Relaxed structures: Fr2MgH4

One point defect at a time was put into Fr2MgH4: H vacancy (5-fold site); Mg vacancy. The perfect cell has 63 atoms. Its lattice was held, and the atoms relaxed.

Fr2MgH4 (I4/mmm), relaxed in PBEsol:
{"group": "I4/mmm", "cell": {"a": 4.281, "c": 14.906}, "sites": [["Fr", "4e", 0, 0, 0.3526], ["H", "4c", 0, 0.5, 0], ["H", "4e", 0, 0, 0.1295], ["Mg", "2a", 0, 0, 0]]}

Fr2MgH4 (I4/mmm), relaxed in r2SCAN+D3(BJ):
{"group": "I4/mmm", "cell": {"a": 4.309, "c": 15.059}, "sites": [["Fr", "4e", 0, 0, 0.3514], ["H", "4c", 0, 0.5, 0], ["H", "4e", 0, 0, 0.1274], ["Mg", "2a", 0, 0, 0]]}

A neutral H vacancy (5-fold site) in Fr2MgH4 (I4/mmm), 63-atom cell, spin-polarized, relaxed in r2SCAN:
{"group": "I4mm", "cell": {"a": 13.048, "c": 15.228}, "sites": [["Fr", "2a", 0, 0, 0.6854], ["Fr", "2a", 0, 0, 0.9778], ["Fr", "8c", 0.1673, 0.1673, 0.4813], ["Fr", "8c", 0.1677, 0.1677, 0.1857], ["Fr", "8d", 0, 0.3329, 0.981], ["Fr", "8d", 0, 0.3334, 0.6856], ["H", "2a", 0, 0, 0.4632], ["H", "4b", 0, 0.5, 0.3335], ["H", "8c", 0.1663, 0.1663, 0.7068], ["H", "8c", 0.1668, 0.1668, 0.9591], ["H", "8d", 0, 0.1653, 0.3335], ["H", "8d", 0, 0.1671, 0.8328], ["H", "8d", 0, 0.333, 0.2074], ["H", "8d", 0, 0.3336, 0.4599], ["H", "16e", 0.1666, 0.3333, 0.3332], ["Mg", "2a", 0, 0, 0.3382], ["Mg", "8c", 0.1666, 0.1666, 0.833], ["Mg", "8d", 0, 0.3338, 0.3336]]}

A neutral H vacancy (5-fold site) in Fr2MgH4 (I4/mmm), 63-atom cell, spin-polarized, relaxed in PBEsol:
{"group": "I4mm", "cell": {"a": 12.842, "c": 14.906}, "sites": [["Fr", "2a", 0, 0, 0.6854], ["Fr", "2a", 0, 0, 0.9779], ["Fr", "8c", 0.1672, 0.1672, 0.4813], ["Fr", "8c", 0.168, 0.168, 0.1857], ["Fr", "8d", 0, 0.3331, 0.981], ["Fr", "8d", 0, 0.3334, 0.6855], ["H", "2a", 0, 0, 0.4665], ["H", "4b", 0, 0.5, 0.3334], ["H", "8c", 0.1661, 0.1661, 0.7034], ["H", "8c", 0.1668, 0.1668, 0.9624], ["H", "8d", 0, 0.1653, 0.333], ["H", "8d", 0, 0.1672, 0.8328], ["H", "8d", 0, 0.3329, 0.204], ["H", "8d", 0, 0.3337, 0.4632], ["H", "16e", 0.1666, 0.3333, 0.3332], ["Mg", "2a", 0, 0, 0.3385], ["Mg", "8c", 0.1666, 0.1666, 0.8329], ["Mg", "8d", 0, 0.3339, 0.3336]]}

A neutral Mg vacancy in Fr2MgH4 (I4/mmm), 63-atom cell, spin-polarized, relaxed in r2SCAN (doubtful: the cell's symmetry or starting geometry may have kept it from a lower structure):
{"group": "I4/mmm", "cell": {"a": 13.048, "c": 15.228}, "sites": [["Fr", "4e", 0, 0, 0.3585], ["Fr", "16m", 0.1628, 0.1628, 0.1389], ["Fr", "16n", 0, 0.3292, 0.3485], ["H", "4c", 0, 0.5, 0], ["H", "4e", 0, 0, 0.1679], ["H", "8i", 0, 0.1966, 0], ["H", "8j", 0, 0.1657, 0.5], ["H", "16l", 0.1606, 0.3297, 0.5], ["H", "16m", 0.1672, 0.1672, 0.3736], ["H", "16n", 0, 0.3421, 0.1278], ["Mg", "8h", 0.1676, 0.1676, 0.5], ["Mg", "8i", 0, 0.3424, 0]]}

A neutral Mg vacancy in Fr2MgH4 (I4/mmm), 63-atom cell, spin-polarized, relaxed in PBEsol (doubtful):
{"group": "I4/mmm", "cell": {"a": 12.842, "c": 14.906}, "sites": [["Fr", "4e", 0, 0, 0.3592], ["Fr", "16m", 0.1618, 0.1618, 0.1385], ["Fr", "16n", 0, 0.3299, 0.3487], ["H", "4c", 0, 0.5, 0], ["H", "4e", 0, 0, 0.1702], ["H", "8i", 0, 0.1928, 0], ["H", "8j", 0, 0.1664, 0.5], ["H", "16l", 0.1613, 0.3308, 0.5], ["H", "16m", 0.1674, 0.1674, 0.3707], ["H", "16n", 0, 0.3406, 0.1311], ["Mg", "8h", 0.168, 0.168, 0.5], ["Mg", "8i", 0, 0.3413, 0]]}

A neutral Mg vacancy in Fr2MgH4 (I4/mmm), 63-atom cell, spin-polarized, relaxed in r2SCAN+D3(BJ) (doubtful: the cell's symmetry or starting geometry may have kept it from a lower structure):
{"group": "I4/mmm", "cell": {"a": 12.927, "c": 15.059}, "sites": [["Fr", "4e", 0, 0, 0.3563], ["Fr", "16m", 0.1633, 0.1633, 0.14], ["Fr", "16n", 0, 0.3296, 0.348], ["H", "4c", 0, 0.5, 0], ["H", "4e", 0, 0, 0.1634], ["H", "8i", 0, 0.1948, 0], ["H", "8j", 0, 0.1654, 0.5], ["H", "16l", 0.1606, 0.3298, 0.5], ["H", "16m", 0.1671, 0.1671, 0.3723], ["H", "16n", 0, 0.3416, 0.1289], ["Mg", "8h", 0.1671, 0.1671, 0.5], ["Mg", "8i", 0, 0.3419, 0]]}
